Relaxed structures from a DFT study of the etch step *Nb + *F → NbF(g) (the Nb is an adatom, and takes F from the terrace) on Nb(110) with 0.8 F per nm² on its terrace

They can include metastable forms and reference structures, such as a clean host or a free molecule. Learned potentials proposed many of the starting structures, and made any amorphous part.

A slab (1 F and 65 Nb atoms), relaxed in r2SCAN+rVV10 with the first 32 atoms held:
66
Lattice="11.4108 0 0 -3.8036 10.7582 0 0 0 22.5" pbc="T T F"
Nb 0.951 1.345 6
Nb 3.804 1.345 6
Nb 6.656 1.345 6
Nb 9.509 1.345 6
Nb 0 4.034 6
Nb 2.853 4.034 6
Nb 5.705 4.034 6
Nb 8.558 4.034 6
Nb -0.951 6.724 6
Nb 1.902 6.724 6
Nb 4.755 6.724 6
Nb 7.607 6.724 6
Nb -1.902 9.413 6
Nb 0.951 9.413 6
Nb 3.804 9.413 6
Nb 6.656 9.413 6
Nb 0 0 8.329
Nb 2.853 0 8.329
Nb 5.705 0 8.329
Nb 8.558 0 8.329
Nb -0.951 2.69 8.329
Nb 1.902 2.69 8.329
Nb 4.755 2.69 8.329
Nb 7.607 2.69 8.329
Nb -1.902 5.379 8.329
Nb 0.951 5.379 8.329
Nb 3.804 5.379 8.329
Nb 6.656 5.379 8.329
Nb -2.853 8.069 8.329
Nb 0 8.069 8.329
Nb 2.853 8.069 8.329
Nb 5.705 8.069 8.329
Nb 3.804 1.345 10.638
Nb 9.527 1.331 10.637
Nb 0.957 1.351 10.641
Nb 1.889 6.732 10.574
Nb 7.607 6.724 10.637
Nb 6.653 9.406 10.641
Nb 6.666 1.34 10.672
Nb -0.005 4.029 10.662
Nb 2.878 4.033 10.694
Nb 5.721 4.023 10.712
Nb 8.565 4.027 10.672
Nb -0.985 6.748 10.66
Nb 4.765 6.701 10.694
Nb -1.918 9.425 10.68
Nb 0.917 9.437 10.661
Nb 3.808 9.421 10.663
Nb 0.878 5.369 12.798
Nb 2.84 8.143 12.795
Nb 8.61 0.005 12.948
Nb 11.39 0.015 12.904
Nb 2.805 0.094 12.916
Nb 5.66 0.062 12.94
Nb 7.758 2.583 12.903
Nb 10.473 2.64 12.946
Nb 1.939 2.658 12.901
Nb 9.436 5.4 12.939
Nb 5.75 8.043 12.901
Nb 8.454 8.082 12.917
Nb 4.798 2.617 12.964
Nb 6.737 5.361 12.963
Nb -0.091 8.132 12.956
Nb 3.769 5.403 13.058
F 5.299 4.321 14.308
Nb 1.839 6.78 14.622

A slab (1 F and 65 Nb atoms), relaxed in r2SCAN+rVV10 with the first 32 atoms held:
66
Lattice="11.4108 0 0 -3.8036 10.7582 0 0 0 22.5" pbc="T T F"
Nb 0.951 1.345 6
Nb 3.804 1.345 6
Nb 6.656 1.345 6
Nb 9.509 1.345 6
Nb 0 4.034 6
Nb 2.853 4.034 6
Nb 5.705 4.034 6
Nb 8.558 4.034 6
Nb -0.951 6.724 6
Nb 1.902 6.724 6
Nb 4.755 6.724 6
Nb 7.607 6.724 6
Nb -1.902 9.413 6
Nb 0.951 9.413 6
Nb 3.804 9.413 6
Nb 6.656 9.413 6
Nb 0 0 8.329
Nb 2.853 0 8.329
Nb 5.705 0 8.329
Nb 8.558 0 8.329
Nb -0.951 2.69 8.329
Nb 1.902 2.69 8.329
Nb 4.755 2.69 8.329
Nb 7.607 2.69 8.329
Nb -1.902 5.379 8.329
Nb 0.951 5.379 8.329
Nb 3.804 5.379 8.329
Nb 6.656 5.379 8.329
Nb -2.853 8.069 8.329
Nb 0 8.069 8.329
Nb 2.853 8.069 8.329
Nb 5.705 8.069 8.329
Nb 5.705 4.032 10.573
Nb -0.975 6.743 10.648
Nb -1.901 9.416 10.635
Nb 3.808 9.401 10.648
Nb 0.971 1.339 10.658
Nb 3.794 1.341 10.669
Nb 6.696 1.317 10.663
Nb 9.549 1.323 10.679
Nb -0.005 4.049 10.667
Nb 8.594 4.011 10.667
Nb 2.823 4.062 10.703
Nb 1.87 6.747 10.694
Nb 4.723 6.725 10.678
Nb 7.607 6.73 10.66
Nb 0.942 9.424 10.659
Nb 6.671 9.4 10.652
Nb 4.785 2.623 12.776
Nb 6.685 5.382 12.791
Nb 7.723 2.604 12.932
Nb -0.84 2.653 12.892
Nb -1.893 5.393 12.939
Nb 0.78 5.482 12.941
Nb -2.86 8.115 12.947
Nb -0.084 8.123 12.93
Nb 2.776 8.146 12.901
Nb 5.654 8.08 12.916
Nb 4.844 10.647 12.918
Nb -3.72 10.721 12.913
Nb 1.973 10.705 12.935
Nb 1.863 2.721 13.004
Nb 3.783 5.368 13.027
Nb -0.96 10.742 12.953
F 2.177 4.467 14.324
Nb 5.894 3.897 14.614

A slab (1 F and 65 Nb atoms), relaxed in r2SCAN+rVV10 with the first 32 atoms held:
66
Lattice="11.4108 0 0 -3.8036 10.7582 0 0 0 22.5" pbc="T T F"
Nb 0.951 1.345 6
Nb 3.804 1.345 6
Nb 6.656 1.345 6
Nb 9.509 1.345 6
Nb 0 4.034 6
Nb 2.853 4.034 6
Nb 5.705 4.034 6
Nb 8.558 4.034 6
Nb -0.951 6.724 6
Nb 1.902 6.724 6
Nb 4.755 6.724 6
Nb 7.607 6.724 6
Nb -1.902 9.413 6
Nb 0.951 9.413 6
Nb 3.804 9.413 6
Nb 6.656 9.413 6
Nb 0 0 8.329
Nb 2.853 0 8.329
Nb 5.705 0 8.329
Nb 8.558 0 8.329
Nb -0.951 2.69 8.329
Nb 1.902 2.69 8.329
Nb 4.755 2.69 8.329
Nb 7.607 2.69 8.329
Nb -1.902 5.379 8.329
Nb 0.951 5.379 8.329
Nb 3.804 5.379 8.329
Nb 6.656 5.379 8.329
Nb -2.853 8.069 8.329
Nb 0 8.069 8.329
Nb 2.853 8.069 8.329
Nb 5.705 8.069 8.329
Nb 3.816 1.342 10.646
Nb 6.681 1.339 10.645
Nb 9.514 1.336 10.634
Nb 1.888 6.703 10.57
Nb 7.598 6.738 10.647
Nb 3.822 9.427 10.64
Nb 6.653 9.417 10.646
Nb 0.942 1.349 10.664
Nb -0.004 4.038 10.701
Nb 2.868 4.014 10.691
Nb 5.716 4.024 10.686
Nb 8.561 4.045 10.668
Nb -0.982 6.749 10.692
Nb 4.773 6.701 10.664
Nb -1.915 9.427 10.677
Nb 0.927 9.422 10.664
Nb 2.9 8.126 12.735
Nb 8.616 0.018 12.942
Nb 11.369 0.03 12.93
Nb 2.828 0.051 12.92
Nb 5.688 0.053 12.923
Nb 2.012 2.58 12.906
Nb 4.838 2.599 12.927
Nb 7.662 2.656 12.878
Nb 6.694 5.388 12.926
Nb 9.37 5.473 12.947
Nb 5.75 8.062 12.941
Nb 8.452 8.128 12.935
Nb 10.429 2.67 12.98
Nb 3.843 5.329 12.969
Nb 0.912 5.364 12.963
Nb -0.039 8.105 12.952
F -0.567 4.361 14.281
Nb 2.101 6.876 14.632

A slab (1 F and 65 Nb atoms, net moment 0.8 μB), relaxed in r2SCAN+rVV10 with the first 32 atoms held:
66
Lattice="11.4108 0 0 -3.8036 10.7582 0 0 0 22.5" pbc="T T F"
Nb 0.951 1.345 6
Nb 3.804 1.345 6
Nb 6.656 1.345 6
Nb 9.509 1.345 6
Nb 0 4.034 6
Nb 2.853 4.034 6
Nb 5.705 4.034 6
Nb 8.558 4.034 6
Nb -0.951 6.724 6
Nb 1.902 6.724 6
Nb 4.755 6.724 6
Nb 7.607 6.724 6
Nb -1.902 9.413 6
Nb 0.951 9.413 6
Nb 3.804 9.413 6
Nb 6.656 9.413 6
Nb 0 0 8.329
Nb 2.853 0 8.329
Nb 5.705 0 8.329
Nb 8.558 0 8.329
Nb -0.951 2.69 8.329
Nb 1.902 2.69 8.329
Nb 4.755 2.69 8.329
Nb 7.607 2.69 8.329
Nb -1.902 5.379 8.329
Nb 0.951 5.379 8.329
Nb 3.804 5.379 8.329
Nb 6.656 5.379 8.329
Nb -2.853 8.069 8.329
Nb 0 8.069 8.329
Nb 2.853 8.069 8.329
Nb 5.705 8.069 8.329
Nb 3.804 1.345 10.639
Nb 9.529 1.332 10.632
Nb 0.958 1.35 10.64
Nb 1.889 6.733 10.589
Nb 7.608 6.724 10.64
Nb 6.654 9.405 10.64
Nb 6.666 1.34 10.672
Nb -0.007 4.026 10.658
Nb 2.873 4.034 10.691
Nb 5.719 4.025 10.712
Nb 8.566 4.026 10.672
Nb -0.984 6.744 10.659
Nb 4.762 6.706 10.693
Nb -1.913 9.422 10.678
Nb 0.921 9.438 10.659
Nb 3.809 9.423 10.659
Nb 0.887 5.382 12.812
Nb 2.83 8.129 12.813
Nb 8.606 0 12.93
Nb 11.394 0.012 12.898
Nb 2.809 0.086 12.917
Nb 5.658 0.055 12.938
Nb -0.933 2.646 12.931
Nb 7.754 2.588 12.893
Nb 1.938 2.663 12.897
Nb 9.446 5.404 12.941
Nb 5.744 8.044 12.899
Nb -0.082 8.127 12.95
Nb 8.461 8.082 12.915
Nb 4.795 2.628 12.962
Nb 3.757 5.411 13.043
Nb 6.73 5.362 12.962
F 5.288 4.331 14.306
Nb 1.817 6.787 14.703

A molecule (1 F and 1 Nb atoms, net moment 4 μB), relaxed in r2SCAN+rVV10:
2
pbc="F F F"
Nb -0.934 -0.098 -0.003
F 0.934 0.098 0.003

A slab (1 F and 65 Nb atoms), relaxed in r2SCAN+rVV10 with the first 32 atoms held:
66
Lattice="11.4108 0 0 -3.8036 10.7582 0 0 0 22.5" pbc="T T F"
Nb 0.951 1.345 6
Nb 3.804 1.345 6
Nb 6.656 1.345 6
Nb 9.509 1.345 6
Nb 0 4.034 6
Nb 2.853 4.034 6
Nb 5.705 4.034 6
Nb 8.558 4.034 6
Nb -0.951 6.724 6
Nb 1.902 6.724 6
Nb 4.755 6.724 6
Nb 7.607 6.724 6
Nb -1.902 9.413 6
Nb 0.951 9.413 6
Nb 3.804 9.413 6
Nb 6.656 9.413 6
Nb 0 0 8.329
Nb 2.853 0 8.329
Nb 5.705 0 8.329
Nb 8.558 0 8.329
Nb -0.951 2.69 8.329
Nb 1.902 2.69 8.329
Nb 4.755 2.69 8.329
Nb 7.607 2.69 8.329
Nb -1.902 5.379 8.329
Nb 0.951 5.379 8.329
Nb 3.804 5.379 8.329
Nb 6.656 5.379 8.329
Nb -2.853 8.069 8.329
Nb 0 8.069 8.329
Nb 2.853 8.069 8.329
Nb 5.705 8.069 8.329
Nb 3.802 1.346 10.649
Nb 9.514 1.342 10.642
Nb 1.887 6.734 10.591
Nb 0.946 1.345 10.658
Nb 6.665 1.332 10.657
Nb -0.002 4.031 10.662
Nb 2.875 4.02 10.663
Nb 5.727 4.019 10.682
Nb 8.573 4.029 10.658
Nb -0.98 6.75 10.684
Nb 4.776 6.708 10.663
Nb 7.606 6.726 10.651
Nb -1.91 9.419 10.693
Nb 0.916 9.432 10.684
Nb 3.807 9.417 10.663
Nb 6.654 9.418 10.658
Nb 0.967 5.358 12.819
Nb 2.879 8.063 12.817
Nb 5.664 0.038 12.885
Nb 8.579 0.004 12.93
Nb 11.349 0.045 12.923
Nb 2.786 0.074 12.914
Nb 4.82 2.623 12.916
Nb 1.938 2.658 12.932
Nb 7.66 2.652 12.91
Nb 10.464 2.669 12.929
Nb 3.859 5.341 12.908
Nb 6.742 5.342 12.914
Nb 9.461 5.403 12.885
Nb 5.749 8.046 12.934
Nb 8.466 8.106 12.916
Nb -0.063 8.114 13.147
Nb 1.916 6.721 14.775
F 0.294 7.864 15.241

A slab (1 F and 65 Nb atoms), relaxed in r2SCAN+rVV10 with the first 32 atoms held:
66
Lattice="11.4108 0 0 -3.8036 10.7582 0 0 0 22.5" pbc="T T F"
Nb 0.951 1.345 6
Nb 3.804 1.345 6
Nb 6.656 1.345 6
Nb 9.509 1.345 6
Nb 0 4.034 6
Nb 2.853 4.034 6
Nb 5.705 4.034 6
Nb 8.558 4.034 6
Nb -0.951 6.724 6
Nb 1.902 6.724 6
Nb 4.755 6.724 6
Nb 7.607 6.724 6
Nb -1.902 9.413 6
Nb 0.951 9.413 6
Nb 3.804 9.413 6
Nb 6.656 9.413 6
Nb 0 0 8.329
Nb 2.853 0 8.329
Nb 5.705 0 8.329
Nb 8.558 0 8.329
Nb -0.951 2.69 8.329
Nb 1.902 2.69 8.329
Nb 4.755 2.69 8.329
Nb 7.607 2.69 8.329
Nb -1.902 5.379 8.329
Nb 0.951 5.379 8.329
Nb 3.804 5.379 8.329
Nb 6.656 5.379 8.329
Nb -2.853 8.069 8.329
Nb 0 8.069 8.329
Nb 2.853 8.069 8.329
Nb 5.705 8.069 8.329
Nb 9.524 1.338 10.645
Nb 2.848 4.01 10.638
Nb 1.905 6.752 10.641
Nb 4.78 6.757 10.639
Nb 6.645 9.428 10.645
Nb 0.953 1.35 10.672
Nb 6.658 1.336 10.66
Nb 3.806 1.351 10.691
Nb -0.012 3.999 10.653
Nb 5.743 4.016 10.677
Nb 8.572 4.026 10.667
Nb -0.989 6.741 10.679
Nb 7.602 6.739 10.663
Nb -1.906 9.425 10.65
Nb 0.939 9.428 10.661
Nb 3.802 9.408 10.669
Nb 0.856 5.411 12.839
Nb 3.865 5.416 12.797
Nb -0.003 0.024 12.887
Nb 7.655 2.64 12.905
Nb -0.888 2.68 12.92
Nb 4.839 2.65 12.924
Nb 6.78 5.362 12.931
Nb 9.365 5.424 12.944
Nb 2.819 8.032 12.948
Nb -0.042 8.129 12.917
Nb 5.647 8.107 12.935
Nb 8.494 8.135 12.915
Nb -0.936 10.729 12.899
Nb 4.779 10.749 12.903
Nb 1.925 10.751 12.913
Nb 1.94 2.758 13.095
Nb 2.366 5.175 14.823
F 2.327 3.176 15.198

A slab (1 F and 65 Nb atoms, net moment 0.9 μB), relaxed in r2SCAN+rVV10 with the first 32 atoms held:
66
Lattice="11.4108 0 0 -3.8036 10.7582 0 0 0 22.5" pbc="T T F"
Nb 0.951 1.345 6
Nb 3.804 1.345 6
Nb 6.656 1.345 6
Nb 9.509 1.345 6
Nb 0 4.034 6
Nb 2.853 4.034 6
Nb 5.705 4.034 6
Nb 8.558 4.034 6
Nb -0.951 6.724 6
Nb 1.902 6.724 6
Nb 4.755 6.724 6
Nb 7.607 6.724 6
Nb -1.902 9.413 6
Nb 0.951 9.413 6
Nb 3.804 9.413 6
Nb 6.656 9.413 6
Nb 0 0 8.329
Nb 2.853 0 8.329
Nb 5.705 0 8.329
Nb 8.558 0 8.329
Nb -0.951 2.69 8.329
Nb 1.902 2.69 8.329
Nb 4.755 2.69 8.329
Nb 7.607 2.69 8.329
Nb -1.902 5.379 8.329
Nb 0.951 5.379 8.329
Nb 3.804 5.379 8.329
Nb 6.656 5.379 8.329
Nb -2.853 8.069 8.329
Nb 0 8.069 8.329
Nb 2.853 8.069 8.329
Nb 5.705 8.069 8.329
Nb 0.959 1.339 10.636
Nb 4.745 6.698 10.604
Nb 6.668 9.437 10.633
Nb 6.652 1.347 10.656
Nb 9.515 1.337 10.656
Nb 3.799 1.35 10.652
Nb 0.003 4.028 10.652
Nb 2.868 4.032 10.688
Nb 5.727 4.007 10.664
Nb 8.582 4.01 10.68
Nb -0.953 6.728 10.654
Nb 7.632 6.708 10.66
Nb 1.882 6.752 10.711
Nb -1.909 9.422 10.653
Nb 0.936 9.42 10.685
Nb 3.765 9.44 10.673
Nb 5.758 8.124 12.747
Nb 2.802 0.041 12.917
Nb 5.647 0.038 12.92
Nb 8.49 0.056 12.929
Nb -0.888 2.643 12.912
Nb 7.685 2.59 12.931
Nb 1.921 2.656 12.908
Nb 4.773 2.71 12.92
Nb -1.818 5.347 12.92
Nb 6.73 5.319 12.938
Nb 0.842 5.384 12.888
Nb 3.872 5.396 12.89
Nb -2.821 8.053 12.941
Nb -0.102 8.126 12.923
Nb -3.776 10.755 12.937
Nb 2.808 8.133 13.02
F 3.052 6.686 14.717
Nb 5.197 6.856 14.742
